Relaxed surfaces of GaSbPo2 (R-3m)

Miller indices refer to the conventional cell with roughly a = 4.3 Å, c = 23.2 Å. A slab's termination, or an adsorbate's site, needn't be the most stable one. Unless it was free, the lattice is the bulk crystal's, which may come from another functional.

A (0001) slab (2 Ga, 4 Po and 2 Sb atoms), relaxed in r2SCAN+D4 with the first 4 atoms held:
8
Lattice="4.4518 0 0 -2.2259 3.8554 0 0 0 27.0581" pbc="T T F"
Sb 2.226 1.285 10.778
Po 0 0 12.651
Ga 0 2.57 14.407
Po 2.226 1.285 16.163
Ga 0 0 7.132
Po 0 2.57 8.713
Sb 0 0 18.176
Po 0 2.57 19.868

A (1 0 -1 10) slab (7 Ga, 14 Po and 7 Sb atoms), relaxed in r2SCAN+D4:
28
Lattice="4.4518 0 0 0 14.7587 0 0 0 27.4686" pbc="T T F"
Po 0 8.022 7.009
Ga 2.226 6.465 8
Sb 0 13.324 8.502
Po 0 4.103 8.769
Po 2.226 11.422 9.156
Ga 0 9.152 9.577
Sb 2.226 2.274 9.74
Po 2.226 7.486 10.801
Po 0 0.016 11.06
Sb 0 5.372 11.74
Ga 2.226 12.78 11.91
Po 2.226 3.262 12.631
Po 0 10.836 12.916
Ga 0 1.33 13.734
Sb 2.226 8.71 13.734
Po 0 6.583 14.553
Po 2.226 14.157 14.838
Ga 2.226 4.639 15.559
Sb 0 12.047 15.729
Po 0 2.644 16.409
Po 2.226 9.933 16.667
Sb 2.226 0.387 17.728
Ga 0 8.267 17.892
Po 2.226 5.997 18.313
Po 0 13.316 18.7
Sb 0 4.096 18.966
Ga 2.226 10.954 19.469
Po 0 9.397 20.46
